Relaxed structures from a DFT study of a neutral Zn atom on Ga's site in H-covered GaP(001)-2×2

They can include metastable forms and reference structures, such as a clean host or a free molecule. Learned potentials proposed many of the starting structures, and made any amorphous part.

A slab (Ga55H16P64Zn), relaxed in r2SCAN+rVV10 with the first 28 atoms held:
136
Lattice="10.8736 0 0 0 10.8736 0 0 0 32.5" pbc="T T F"
H 0.59 0.59 6
H 6.027 0.59 6
H 2.128 2.128 6
H 7.565 2.128 6
H 4.846 4.846 6
H 10.283 4.846 6
H 0.59 6.027 6
H 6.027 6.027 6
H 2.128 7.565 6
H 7.565 7.565 6
H 4.846 10.283 6
H 10.283 10.283 6
P 1.359 1.359 6.929
P 6.796 1.359 6.929
P 4.078 4.078 6.929
P 9.514 4.078 6.929
P 1.359 6.796 6.929
P 6.796 6.796 6.929
P 4.078 9.514 6.929
P 9.514 9.514 6.929
Ga 2.718 0 8.288
Ga 8.155 0 8.288
Ga 0 2.718 8.288
Ga 5.437 2.718 8.288
Ga 2.718 5.437 8.288
Ga 8.155 5.437 8.288
Ga 0 8.155 8.288
Ga 5.437 8.155 8.288
P 4.072 1.39 9.646
P 9.505 1.394 9.646
P 1.39 4.072 9.646
P 6.831 4.068 9.646
P 4.068 6.831 9.646
P 9.508 6.827 9.646
P 1.394 9.504 9.646
P 6.827 9.508 9.646
Ga 0.028 0.027 10.974
Ga 5.464 0.027 10.988
Ga 2.775 2.776 11.027
Ga 8.212 2.775 11.039
Ga 0.027 5.464 10.988
Ga 5.464 5.464 10.974
Ga 2.775 8.213 11.04
Ga 8.212 8.212 11.027
P 1.393 1.393 12.339
P 6.829 6.83 12.339
P 6.83 1.393 12.359
P 4.128 4.128 12.373
P 9.564 4.128 12.393
P 1.393 6.83 12.359
P 4.128 9.565 12.393
P 9.565 9.564 12.372
Ga 8.198 0.039 13.725
Ga 2.746 0.056 13.725
Ga 0.054 2.745 13.725
Ga 5.476 2.76 13.724
Ga 2.76 5.477 13.725
Ga 8.182 5.491 13.725
Ga 0.039 8.197 13.725
Ga 5.49 8.182 13.725
P 4.104 1.416 15.085
P 9.565 1.39 15.086
P 1.414 4.104 15.083
P 6.826 4.128 15.083
P 4.127 6.827 15.086
P 9.54 6.851 15.085
P 6.852 9.54 15.083
P 1.39 9.565 15.082
Ga 5.478 0.04 16.404
Ga 8.196 2.761 16.411
Ga 0.038 5.474 16.405
Ga 2.76 8.201 16.411
Ga 0.042 0.038 16.475
Ga 2.761 2.764 16.481
Ga 5.475 5.474 16.476
Ga 8.197 8.197 16.481
P 1.398 6.837 17.749
P 1.402 1.4 17.85
P 6.836 1.4 17.753
P 9.555 4.118 17.754
P 6.836 6.833 17.85
P 4.121 9.559 17.753
P 4.118 4.121 17.858
P 9.556 9.556 17.853
Ga 2.807 0.015 19.163
Ga 8.165 0.081 19.161
Ga 5.51 2.719 19.166
Ga 0.004 2.791 19.16
Ga 8.229 5.437 19.163
Ga 2.723 5.522 19.164
Ga 0.073 8.156 19.16
Ga 5.438 8.228 19.158
P 4.176 1.348 20.539
P 9.5 1.458 20.529
P 6.888 4.061 20.521
P 1.343 4.173 20.512
P 9.608 6.776 20.526
P 4.063 6.898 20.529
P 1.46 9.502 20.507
P 6.781 9.609 20.508
Ga 0.055 0.038 21.713
Ga 2.773 2.795 21.732
Ga 5.453 5.452 21.73
Ga 8.184 8.195 21.712
Ga 5.515 0.047 22.037
Ga 8.166 2.745 22.038
Ga 0.045 5.464 22.027
Ga 2.75 8.214 22.027
P 1.4 1.417 23.006
P 4.153 4.085 23.048
P 6.822 6.834 23.004
P 9.573 9.535 22.996
P 6.837 1.396 23.496
P 9.536 4.121 23.475
P 1.406 6.829 23.471
P 4.116 9.574 23.472
Ga 8.42 10.852 24.533
Ga 2.724 0.316 24.585
Ga 0.092 2.548 24.58
Zn 5.29 2.788 24.638
Ga 2.996 5.4 24.564
Ga 8.093 5.686 24.591
Ga 5.524 7.979 24.575
Ga 10.703 8.246 24.572
P 7.482 8.914 25.713
P 0.759 10.203 25.717
P 2.024 3.475 25.752
P 6.168 4.773 25.794
P 10.065 0.865 26.023
P 9.028 7.36 26.033
P 3.554 1.936 26.102
P 4.622 6.336 26.055
H 7.146 9.269 27.041
H 1.097 9.867 27.049
H 1.655 3.859 27.062
H 6.585 4.598 27.136

A slab (Ga55H16P64Zn), relaxed in r2SCAN+rVV10 with the first 28 atoms held:
136
Lattice="10.8736 0 0 0 10.8736 0 0 0 32.5" pbc="T T F"
H 0.59 0.59 6
H 6.027 0.59 6
H 2.128 2.128 6
H 7.565 2.128 6
H 4.846 4.846 6
H 10.283 4.846 6
H 0.59 6.027 6
H 6.027 6.027 6
H 2.128 7.565 6
H 7.565 7.565 6
H 4.846 10.283 6
H 10.283 10.283 6
P 1.359 1.359 6.929
P 6.796 1.359 6.929
P 4.078 4.078 6.929
P 9.514 4.078 6.929
P 1.359 6.796 6.929
P 6.796 6.796 6.929
P 4.078 9.514 6.929
P 9.514 9.514 6.929
Ga 2.718 0 8.288
Ga 8.155 0 8.288
Ga 0 2.718 8.288
Ga 5.437 2.718 8.288
Ga 2.718 5.437 8.288
Ga 8.155 5.437 8.288
Ga 0 8.155 8.288
Ga 5.437 8.155 8.288
P 4.073 1.389 9.646
P 9.505 1.393 9.646
P 1.389 4.073 9.646
P 6.831 4.068 9.645
P 4.068 6.83 9.645
P 9.509 6.826 9.646
P 1.393 9.505 9.645
P 6.826 9.509 9.646
Ga 0.026 0.026 10.976
Ga 5.463 0.026 10.991
Ga 2.773 2.773 11.027
Ga 8.21 2.773 11.04
Ga 0.026 5.463 10.991
Ga 5.463 5.462 10.974
Ga 2.773 8.21 11.04
Ga 8.209 8.209 11.027
P 1.391 1.391 12.338
P 6.827 6.827 12.338
P 6.829 1.391 12.361
P 4.127 4.127 12.371
P 9.563 4.125 12.394
P 1.392 6.829 12.361
P 4.125 9.563 12.394
P 9.563 9.562 12.372
Ga 8.196 0.035 13.727
Ga 2.743 0.053 13.727
Ga 0.053 2.742 13.727
Ga 5.474 2.76 13.727
Ga 2.761 5.475 13.727
Ga 8.178 5.488 13.727
Ga 0.035 8.195 13.728
Ga 5.487 8.177 13.727
P 4.101 1.415 15.085
P 9.563 1.387 15.086
P 1.416 4.101 15.083
P 6.824 4.126 15.088
P 4.126 6.824 15.09
P 9.535 6.849 15.085
P 6.849 9.534 15.083
P 1.387 9.563 15.084
Ga 5.475 0.035 16.402
Ga 8.196 2.758 16.417
Ga 0.038 5.472 16.402
Ga 2.756 8.198 16.417
Ga 0.037 0.035 16.479
Ga 2.764 2.766 16.488
Ga 5.474 5.472 16.487
Ga 8.188 8.19 16.488
P 6.831 1.392 17.748
P 1.392 6.831 17.749
P 9.559 4.119 17.753
P 4.12 9.558 17.753
P 1.399 1.399 17.852
P 4.119 4.119 17.869
P 6.832 6.831 17.864
P 9.551 9.552 17.856
Ga 2.8 0.009 19.162
Ga 8.156 0.077 19.163
Ga 5.533 2.726 19.175
Ga 0.002 2.793 19.163
Ga 8.222 5.42 19.175
Ga 2.733 5.538 19.175
Ga 0.069 8.149 19.162
Ga 5.414 8.216 19.175
P 4.172 1.348 20.533
P 9.5 1.451 20.532
P 6.885 4.065 20.526
P 1.349 4.171 20.516
P 9.602 6.778 20.533
P 4.064 6.886 20.545
P 1.449 9.502 20.511
P 6.779 9.601 20.516
Ga 0.045 0.032 21.712
Ga 2.762 2.774 21.741
Zn 5.482 5.469 21.704
Ga 8.177 8.19 21.741
Ga 5.487 0.029 22.023
Ga 8.174 2.778 22.006
Ga 0.049 5.465 22.022
Ga 2.756 8.196 22.001
P 1.396 1.394 23.01
P 4.129 4.123 23.003
P 6.828 6.823 23.003
P 9.558 9.555 23.01
P 6.833 1.402 23.476
P 9.549 4.119 23.476
P 1.402 6.834 23.472
P 4.117 9.549 23.473
Ga 2.7 0.259 24.581
Ga 0.102 2.542 24.577
Ga 5.229 2.821 24.574
Ga 2.987 5.395 24.566
Ga 8.131 5.724 24.573
Ga 5.557 7.966 24.566
Ga 10.694 8.252 24.581
Ga 8.411 10.85 24.577
P 2.037 3.467 25.744
P 6.194 4.758 25.722
P 7.486 8.915 25.745
P 0.758 10.195 25.725
P 10.075 0.878 26.036
P 4.638 6.314 26.034
P 3.589 1.907 26.057
P 9.044 7.363 26.058
H 1.675 3.783 27.075
H 6.532 4.423 27.054
H 7.172 9.279 27.076
H 1.097 9.857 27.056

A slab (Ga55H16P64Zn), relaxed in r2SCAN+rVV10 with the first 28 atoms held:
136
Lattice="10.8736 0 0 0 10.8736 0 0 0 32.5" pbc="T T F"
H 0.59 0.59 6
H 6.027 0.59 6
H 2.128 2.128 6
H 7.565 2.128 6
H 4.846 4.846 6
H 10.283 4.846 6
H 0.59 6.027 6
H 6.027 6.027 6
H 2.128 7.565 6
H 7.565 7.565 6
H 4.846 10.283 6
H 10.283 10.283 6
P 1.359 1.359 6.929
P 6.796 1.359 6.929
P 4.078 4.078 6.929
P 9.514 4.078 6.929
P 1.359 6.796 6.929
P 6.796 6.796 6.929
P 4.078 9.514 6.929
P 9.514 9.514 6.929
Ga 2.718 0 8.288
Ga 8.155 0 8.288
Ga 0 2.718 8.288
Ga 5.437 2.718 8.288
Ga 2.718 5.437 8.288
Ga 8.155 5.437 8.288
Ga 0 8.155 8.288
Ga 5.437 8.155 8.288
P 4.072 1.39 9.646
P 9.506 1.393 9.645
P 1.389 4.072 9.646
P 6.83 4.069 9.645
P 4.068 6.83 9.646
P 9.509 6.826 9.646
P 1.393 9.505 9.645
P 6.826 9.509 9.646
Ga 0.027 0.026 10.977
Ga 5.464 0.027 10.989
Ga 2.773 2.773 11.028
Ga 8.21 2.774 11.038
Ga 0.026 5.462 10.99
Ga 5.463 5.463 10.977
Ga 2.773 8.21 11.039
Ga 8.21 8.21 11.028
P 1.392 1.391 12.34
P 6.828 6.828 12.34
P 6.83 1.393 12.358
P 4.126 4.126 12.374
P 9.562 4.125 12.392
P 1.392 6.829 12.358
P 4.126 9.563 12.391
P 9.563 9.563 12.374
Ga 8.197 0.04 13.727
Ga 2.745 0.052 13.727
Ga 0.05 2.742 13.727
Ga 5.476 2.759 13.727
Ga 2.758 5.475 13.727
Ga 8.18 5.487 13.727
Ga 0.037 8.194 13.727
Ga 5.488 8.181 13.726
P 4.105 1.412 15.085
P 9.563 1.388 15.09
P 1.409 4.102 15.082
P 6.825 4.127 15.088
P 4.125 6.827 15.086
P 9.539 6.846 15.085
P 6.849 9.542 15.082
P 1.39 9.562 15.084
Ga 5.479 0.04 16.412
Ga 8.195 2.76 16.421
Ga 0.034 5.468 16.412
Ga 2.758 8.197 16.416
Ga 0.041 0.033 16.48
Ga 2.758 2.76 16.476
Ga 5.472 5.476 16.48
Ga 8.195 8.197 16.476
P 1.404 1.398 17.847
P 6.835 1.398 17.761
P 9.554 4.117 17.766
P 1.396 6.833 17.755
P 6.835 6.841 17.847
P 4.119 9.556 17.76
P 4.11 4.117 17.851
P 9.553 9.547 17.851
Ga 2.8 0.011 19.166
Ga 8.186 0.09 19.169
Ga 5.521 2.743 19.168
Ga 10.863 2.764 19.169
Ga 8.207 5.433 19.168
Ga 2.721 5.512 19.166
Ga 0.069 8.151 19.166
Ga 5.441 8.229 19.166
P 4.181 1.348 20.533
P 9.488 1.464 20.541
P 6.9 4.052 20.522
P 1.336 4.166 20.516
P 9.604 6.771 20.533
P 4.06 6.891 20.537
P 1.454 9.498 20.518
P 6.786 9.616 20.516
Ga 0.032 0.046 21.697
Ga 2.752 2.764 21.722
Ga 5.496 5.456 21.698
Ga 8.189 8.2 21.722
Ga 5.506 0.048 22.04
Zn 8.184 2.77 22.035
Ga 0.03 5.446 22.04
Ga 2.747 8.206 22.024
P 1.389 1.403 23.015
P 4.127 4.112 23.016
P 6.84 6.826 23.015
P 9.55 9.563 23.015
P 6.837 1.405 23.494
P 9.547 4.115 23.495
P 1.398 6.835 23.475
P 4.117 9.555 23.475
Ga 2.695 0.267 24.579
Ga 0.091 2.559 24.584
Ga 5.264 2.799 24.588
Ga 2.98 5.41 24.578
Ga 8.154 5.69 24.588
Ga 5.543 7.973 24.578
Ga 10.687 8.258 24.58
Ga 8.394 10.863 24.584
P 2.042 3.475 25.737
P 6.196 4.757 25.73
P 7.477 8.911 25.737
P 0.756 10.197 25.725
P 10.075 0.879 26.036
P 4.639 6.314 26.036
P 3.592 1.919 26.05
P 9.034 7.361 26.051
H 1.706 3.828 27.065
H 6.529 4.425 27.064
H 7.125 9.248 27.065
H 1.098 9.856 27.055

A slab (Ga55H16P64Zn), relaxed in r2SCAN+rVV10 with the first 28 atoms held:
136
Lattice="10.8736 0 0 0 10.8736 0 0 0 32.5" pbc="T T F"
H 0.59 0.59 6
H 6.027 0.59 6
H 2.128 2.128 6
H 7.565 2.128 6
H 4.846 4.846 6
H 10.283 4.846 6
H 0.59 6.027 6
H 6.027 6.027 6
H 2.128 7.565 6
H 7.565 7.565 6
H 4.846 10.283 6
H 10.283 10.283 6
P 1.359 1.359 6.929
P 6.796 1.359 6.929
P 4.078 4.078 6.929
P 9.514 4.078 6.929
P 1.359 6.796 6.929
P 6.796 6.796 6.929
P 4.078 9.514 6.929
P 9.514 9.514 6.929
Ga 2.718 0 8.288
Ga 8.155 0 8.288
Ga 0 2.718 8.288
Ga 5.437 2.718 8.288
Ga 2.718 5.437 8.288
Ga 8.155 5.437 8.288
Ga 0 8.155 8.288
Ga 5.437 8.155 8.288
P 4.074 1.389 9.645
P 9.506 1.393 9.646
P 1.389 4.073 9.646
P 6.829 4.068 9.645
P 4.069 6.83 9.646
P 9.51 6.826 9.645
P 1.393 9.506 9.645
P 6.826 9.51 9.646
Ga 0.026 0.025 10.978
Ga 5.463 0.027 10.992
Ga 2.774 2.773 11.027
Ga 8.207 2.771 11.04
Ga 0.024 5.462 10.992
Ga 5.461 5.46 10.977
Ga 2.772 8.21 11.04
Ga 8.208 8.207 11.027
P 1.394 1.39 12.339
P 6.827 6.824 12.339
P 6.828 1.391 12.365
P 4.125 4.125 12.376
P 9.559 4.125 12.392
P 1.39 6.828 12.361
P 4.125 9.565 12.392
P 9.562 9.561 12.373
Ga 8.196 0.033 13.732
Ga 2.747 0.056 13.732
Ga 0.05 2.741 13.722
Ga 5.472 2.757 13.736
Ga 2.755 5.474 13.731
Ga 8.174 5.483 13.732
Ga 0.035 8.194 13.73
Ga 5.487 8.178 13.722
P 4.102 1.412 15.098
P 9.569 1.388 15.084
P 1.406 4.099 15.082
P 6.822 4.124 15.097
P 4.126 6.828 15.084
P 9.535 6.846 15.089
P 6.846 9.53 15.081
P 1.388 9.564 15.088
Ga 5.496 0.043 16.416
Ga 8.184 2.734 16.422
Ga 0.033 5.467 16.41
Ga 2.76 8.197 16.416
Ga 0.039 0.038 16.482
Ga 2.767 2.782 16.493
Ga 5.449 5.461 16.488
Ga 8.19 8.192 16.487
P 6.822 1.404 17.762
P 9.546 4.112 17.76
P 1.39 6.837 17.755
P 4.119 9.558 17.76
P 1.403 1.398 17.858
P 4.12 4.112 17.871
P 6.83 6.825 17.858
P 9.553 9.552 17.862
Ga 8.145 0.091 19.143
Ga 2.73 5.506 19.141
Ga 2.81 0.017 19.178
Zn 5.506 2.717 19.155
Ga 10.872 2.788 19.165
Ga 8.219 5.425 19.179
Ga 0.069 8.154 19.16
Ga 5.436 8.225 19.165
P 4.183 1.342 20.536
P 9.488 1.455 20.533
P 6.884 4.048 20.519
P 1.349 4.168 20.518
P 9.61 6.776 20.536
P 4.058 6.884 20.533
P 1.451 9.496 20.52
P 6.778 9.612 20.517
Ga 0.04 0.038 21.716
Ga 2.762 2.742 21.711
Ga 5.497 5.461 21.71
Ga 8.184 8.2 21.717
Ga 5.463 0.034 22.025
Ga 8.176 2.79 22.026
Ga 0.052 5.459 22.031
Ga 2.751 8.201 22.032
P 1.387 1.403 23.02
P 4.115 4.116 23.009
P 6.827 6.844 23.021
P 9.55 9.555 23.014
P 6.834 1.397 23.47
P 9.557 4.118 23.487
P 1.398 6.833 23.479
P 4.113 9.548 23.487
Ga 2.687 0.258 24.588
Ga 0.098 2.539 24.603
Ga 5.256 2.82 24.582
Ga 2.98 5.407 24.589
Ga 8.128 5.7 24.588
Ga 5.537 7.977 24.604
Ga 10.691 8.26 24.588
Ga 8.408 10.852 24.59
P 2.036 3.479 25.724
P 6.199 4.749 25.719
P 7.468 8.923 25.727
P 0.758 10.19 25.722
P 10.065 0.878 26.036
P 3.6 1.915 26.026
P 4.634 6.31 26.034
P 9.033 7.357 26.029
H 6.541 4.411 27.049
H 1.707 3.818 27.057
H 7.144 9.265 27.061
H 1.094 9.847 27.052

A slab (Ga55H16P64Zn), relaxed in r2SCAN+rVV10 with the first 28 atoms held:
136
Lattice="10.8736 0 0 0 10.8736 0 0 0 32.5" pbc="T T F"
H 0.59 0.59 6
H 6.027 0.59 6
H 2.128 2.128 6
H 7.565 2.128 6
H 4.846 4.846 6
H 10.283 4.846 6
H 0.59 6.027 6
H 6.027 6.027 6
H 2.128 7.565 6
H 7.565 7.565 6
H 4.846 10.283 6
H 10.283 10.283 6
P 1.359 1.359 6.929
P 6.796 1.359 6.929
P 4.078 4.078 6.929
P 9.514 4.078 6.929
P 1.359 6.796 6.929
P 6.796 6.796 6.929
P 4.078 9.514 6.929
P 9.514 9.514 6.929
Ga 2.718 0 8.288
Ga 8.155 0 8.288
Ga 0 2.718 8.288
Ga 5.437 2.718 8.288
Ga 2.718 5.437 8.288
Ga 8.155 5.437 8.288
Ga 0 8.155 8.288
Ga 5.437 8.155 8.288
P 4.073 1.39 9.644
P 9.507 1.391 9.646
P 1.39 4.073 9.644
P 6.829 4.069 9.647
P 4.069 6.829 9.647
P 9.509 6.826 9.644
P 1.391 9.507 9.646
P 6.825 9.509 9.644
Ga 0.023 0.023 10.981
Ga 5.46 0.023 10.987
Ga 2.773 2.773 11.03
Ga 8.207 2.768 11.042
Ga 0.023 5.46 10.987
Ga 5.46 5.46 10.985
Ga 2.767 8.207 11.042
Ga 8.201 8.201 11.03
P 1.391 1.391 12.343
P 6.824 1.383 12.357
P 4.124 4.124 12.381
P 9.565 4.124 12.388
P 1.383 6.825 12.357
P 6.824 6.824 12.35
P 4.124 9.565 12.388
P 9.557 9.557 12.374
Ga 2.743 0.05 13.73
Ga 8.187 0.029 13.729
Ga 0.049 2.742 13.729
Ga 5.492 2.764 13.735
Ga 2.764 5.492 13.735
Ga 8.165 5.459 13.735
Ga 0.028 8.187 13.73
Ga 5.459 8.165 13.735
P 4.101 1.415 15.089
P 9.561 1.381 15.089
P 1.414 4.101 15.088
P 6.812 4.13 15.095
P 4.13 6.812 15.097
P 9.527 6.841 15.089
P 6.84 9.528 15.087
P 1.381 9.561 15.087
Ga 5.469 0.031 16.408
Ga 8.178 2.765 16.389
Ga 0.032 5.468 16.408
Ga 2.764 8.179 16.389
Ga 0.032 0.031 16.473
Ga 2.767 2.769 16.496
Zn 5.468 5.467 16.473
Ga 8.175 8.176 16.496
P 6.827 1.398 17.753
P 9.541 4.113 17.757
P 1.398 6.827 17.753
P 4.113 9.542 17.757
P 1.391 1.391 17.855
P 4.118 4.118 17.863
P 6.822 6.822 17.859
P 9.549 9.549 17.858
Ga 8.15 0.076 19.157
Ga 5.484 2.719 19.153
Ga 10.865 2.789 19.158
Ga 2.725 5.49 19.153
Ga 8.219 5.457 19.153
Ga 0.07 8.144 19.157
Ga 5.451 8.213 19.153
Ga 2.794 10.871 19.158
P 4.17 1.328 20.54
P 9.488 1.452 20.532
P 6.884 4.055 20.512
P 1.331 4.167 20.525
P 9.612 6.77 20.539
P 4.052 6.888 20.527
P 1.448 9.491 20.518
P 6.773 9.609 20.524
Ga 0.037 0.03 21.715
Ga 2.747 2.755 21.716
Ga 5.474 5.466 21.71
Ga 8.186 8.194 21.715
Ga 5.481 0.023 22.041
Ga 8.174 2.767 22.032
Ga 0.044 5.46 22.041
Ga 2.746 8.195 22.032
P 1.392 1.392 23.015
P 4.112 4.111 23.012
P 6.829 6.829 23.011
P 9.549 9.549 23.015
P 6.83 1.395 23.479
P 9.545 4.11 23.48
P 1.395 6.83 23.479
P 4.11 9.546 23.48
Ga 2.686 0.252 24.594
Ga 0.098 2.533 24.593
Ga 5.251 2.819 24.592
Ga 2.973 5.405 24.592
Ga 8.122 5.691 24.592
Ga 5.536 7.968 24.592
Ga 10.69 8.255 24.594
Ga 8.409 10.844 24.594
P 2.027 3.478 25.714
P 6.195 4.746 25.716
P 7.464 8.915 25.714
P 0.759 10.183 25.718
P 10.066 0.876 26.027
P 3.594 1.911 26.024
P 4.63 6.312 26.025
P 9.03 7.348 26.023
H 1.692 3.814 27.046
H 6.534 4.409 27.047
H 7.127 9.251 27.046
H 1.096 9.846 27.049

A slab (Ga55H16P64Zn), relaxed in r2SCAN+rVV10 with the first 28 atoms held:
136
Lattice="10.8736 0 0 0 10.8736 0 0 0 32.5" pbc="T T F"
H 0.59 0.59 6
H 6.027 0.59 6
H 2.128 2.128 6
H 7.565 2.128 6
H 4.846 4.846 6
H 10.283 4.846 6
H 0.59 6.027 6
H 6.027 6.027 6
H 2.128 7.565 6
H 7.565 7.565 6
H 4.846 10.283 6
H 10.283 10.283 6
P 1.359 1.359 6.929
P 6.796 1.359 6.929
P 4.078 4.078 6.929
P 9.514 4.078 6.929
P 1.359 6.796 6.929
P 6.796 6.796 6.929
P 4.078 9.514 6.929
P 9.514 9.514 6.929
Ga 2.718 0 8.288
Ga 8.155 0 8.288
Ga 0 2.718 8.288
Ga 5.437 2.718 8.288
Ga 2.718 5.437 8.288
Ga 8.155 5.437 8.288
Ga 0 8.155 8.288
Ga 5.437 8.155 8.288
P 4.077 1.387 9.644
P 9.506 1.392 9.647
P 1.386 4.075 9.644
P 6.829 4.07 9.647
P 4.069 6.829 9.646
P 9.512 6.823 9.644
P 1.393 9.506 9.646
P 6.824 9.514 9.644
Ga 0.024 0.022 10.981
Ga 5.465 0.029 10.998
Ga 2.768 2.768 11.02
Ga 8.206 2.77 11.046
Ga 0.018 5.455 10.997
Ga 5.459 5.461 10.981
Ga 2.769 8.206 11.041
Ga 8.205 8.205 11.02
P 1.394 1.39 12.336
P 6.826 6.831 12.336
P 6.828 1.391 12.372
P 4.117 4.121 12.368
P 9.558 4.121 12.403
P 1.387 6.824 12.363
P 4.124 9.561 12.394
P 9.557 9.554 12.368
Ga 8.214 0.042 13.737
Ga 2.741 0.051 13.729
Ga 0.037 2.715 13.735
Ga 5.478 2.777 13.737
Ga 2.752 5.465 13.729
Ga 8.152 5.474 13.736
Ga 0.028 8.188 13.729
Ga 5.487 8.178 13.729
P 4.104 1.41 15.089
P 9.554 1.39 15.097
P 1.401 4.095 15.087
P 6.827 4.117 15.095
P 4.119 6.822 15.088
P 9.531 6.838 15.089
P 6.847 9.541 15.088
P 1.386 9.556 15.087
Ga 5.481 0.044 16.422
Zn 8.189 2.753 16.401
Ga 0.018 5.454 16.421
Ga 2.753 8.19 16.407
Ga 0.021 0.041 16.455
Ga 2.752 2.754 16.483
Ga 5.48 5.456 16.455
Ga 8.189 8.191 16.483
P 6.837 1.401 17.751
P 9.539 4.103 17.755
P 1.392 6.829 17.754
P 4.11 9.547 17.758
P 1.385 1.393 17.853
P 4.118 4.111 17.857
P 6.829 6.823 17.853
P 9.547 9.555 17.857
Ga 2.787 0.005 19.158
Ga 8.133 0.081 19.151
Ga 5.512 2.691 19.151
Ga 10.859 2.804 19.151
Ga 8.247 5.428 19.151
Ga 2.719 5.505 19.158
Ga 0.063 8.15 19.158
Ga 5.435 8.219 19.158
P 4.162 1.335 20.539
P 9.488 1.451 20.526
P 6.884 4.055 20.511
P 1.343 4.165 20.524
P 9.605 6.777 20.539
P 4.053 6.886 20.532
P 1.446 9.493 20.517
P 6.775 9.596 20.524
Ga 0.032 0.033 21.714
Ga 2.748 2.756 21.726
Ga 5.477 5.462 21.714
Ga 8.184 8.193 21.726
Ga 5.478 0.021 22.033
Ga 8.178 2.763 22.027
Ga 0.045 5.462 22.033
Ga 2.741 8.199 22.033
P 1.388 1.392 23.017
P 4.114 4.111 23.017
P 6.828 6.826 23.017
P 9.548 9.551 23.017
P 6.83 1.393 23.475
P 9.547 4.111 23.475
P 1.394 6.831 23.479
P 4.109 9.546 23.479
Ga 2.684 0.253 24.594
Ga 0.096 2.533 24.594
Ga 5.254 2.817 24.595
Ga 2.974 5.405 24.594
Ga 8.124 5.688 24.594
Ga 5.536 7.968 24.594
Ga 10.689 8.257 24.594
Ga 8.408 10.845 24.595
P 2.027 3.477 25.715
P 6.197 4.744 25.72
P 7.464 8.914 25.715
P 0.757 10.184 25.72
P 10.064 0.878 26.029
P 3.593 1.91 26.025
P 4.631 6.311 26.028
P 9.03 7.348 26.024
H 1.693 3.814 27.047
H 7.126 9.249 27.047
H 6.534 4.409 27.053
H 1.094 9.848 27.051

A slab (Ga55H16P64Zn), relaxed in r2SCAN+rVV10 with the first 28 atoms held:
136
Lattice="10.8736 0 0 0 10.8736 0 0 0 32.5" pbc="T T F"
H 0.59 0.59 6
H 6.027 0.59 6
H 2.128 2.128 6
H 7.565 2.128 6
H 4.846 4.846 6
H 10.283 4.846 6
H 0.59 6.027 6
H 6.027 6.027 6
H 2.128 7.565 6
H 7.565 7.565 6
H 4.846 10.283 6
H 10.283 10.283 6
P 1.359 1.359 6.929
P 6.796 1.359 6.929
P 4.078 4.078 6.929
P 9.514 4.078 6.929
P 1.359 6.796 6.929
P 6.796 6.796 6.929
P 4.078 9.514 6.929
P 9.514 9.514 6.929
Ga 2.718 0 8.288
Ga 8.155 0 8.288
Ga 0 2.718 8.288
Ga 5.437 2.718 8.288
Ga 2.718 5.437 8.288
Ga 8.155 5.437 8.288
Ga 0 8.155 8.288
Ga 5.437 8.155 8.288
P 4.077 1.386 9.649
P 9.512 1.392 9.641
P 1.383 4.075 9.642
P 6.828 4.071 9.648
P 4.07 6.833 9.641
P 9.512 6.823 9.646
P 1.391 9.509 9.647
P 6.823 9.508 9.641
Ga 0.021 0.024 10.982
Ga 5.479 0.031 11.001
Ga 8.189 2.743 11.043
Ga 2.775 2.784 11.029
Ga 5.434 5.445 10.984
Ga 0.017 5.453 10.996
Ga 2.767 8.204 11.038
Ga 8.197 8.198 11.025
P 1.392 1.389 12.342
P 6.819 6.816 12.34
P 6.816 1.392 12.368
P 4.13 4.111 12.378
P 9.547 4.115 12.39
P 1.383 6.825 12.362
P 4.12 9.563 12.392
P 9.558 9.552 12.371
Ga 8.174 0.037 13.7
Ga 2.747 0.055 13.74
Ga 0.04 2.734 13.723
Zn 5.462 2.744 13.717
Ga 2.762 5.45 13.699
Ga 8.156 5.465 13.737
Ga 0.026 8.185 13.721
Ga 5.477 8.17 13.723
P 4.099 1.411 15.085
P 9.546 1.379 15.082
P 1.408 4.091 15.081
P 6.805 4.112 15.082
P 4.117 6.808 15.082
P 9.53 6.84 15.085
P 6.837 9.536 15.081
P 1.376 9.553 15.084
Ga 5.441 0.032 16.392
Ga 8.173 2.767 16.396
Ga 0.028 5.457 16.397
Ga 2.75 8.182 16.403
Ga 0.022 0.029 16.469
Ga 2.753 2.726 16.468
Ga 5.482 5.453 16.462
Ga 8.178 8.188 16.473
P 6.822 1.385 17.743
P 1.386 6.821 17.749
P 4.105 4.105 17.848
P 9.547 4.104 17.759
P 4.106 9.535 17.76
P 1.378 1.386 17.858
P 6.821 6.828 17.857
P 9.54 9.543 17.854
Ga 5.498 2.705 19.149
Ga 8.143 0.071 19.154
Ga 10.861 2.778 19.165
Ga 8.222 5.432 19.155
Ga 2.714 5.499 19.155
Ga 0.061 8.142 19.155
Ga 5.424 8.214 19.166
Ga 2.782 10.866 19.155
P 4.163 1.328 20.526
P 9.479 1.444 20.532
P 6.878 4.049 20.512
P 1.333 4.16 20.517
P 9.6 6.766 20.529
P 4.044 6.878 20.533
P 1.44 9.485 20.515
P 6.768 9.599 20.517
Ga 0.029 0.022 21.715
Ga 2.743 2.748 21.716
Ga 5.468 5.457 21.715
Ga 8.179 8.187 21.716
Ga 5.473 0.019 22.033
Ga 8.169 2.757 22.034
Ga 0.038 5.454 22.033
Ga 2.734 8.192 22.035
P 1.386 1.386 23.009
P 4.106 4.102 23.012
P 6.823 6.823 23.009
P 9.542 9.541 23.012
P 6.821 1.387 23.474
P 9.541 4.105 23.472
P 1.386 6.823 23.474
P 4.104 9.542 23.472
Ga 2.679 0.247 24.591
Ga 0.093 2.527 24.589
Ga 5.245 2.811 24.594
Ga 2.965 5.398 24.59
Ga 8.116 5.684 24.59
Ga 5.53 7.963 24.589
Ga 10.682 8.249 24.592
Ga 8.401 10.836 24.59
P 2.019 3.471 25.709
P 6.19 4.739 25.711
P 7.456 8.909 25.709
P 0.752 10.176 25.711
P 10.058 0.87 26.018
P 3.586 1.903 26.02
P 4.622 6.307 26.018
P 9.023 7.341 26.019
H 1.683 3.808 27.041
H 6.527 4.406 27.043
H 7.118 9.245 27.041
H 1.089 9.841 27.043
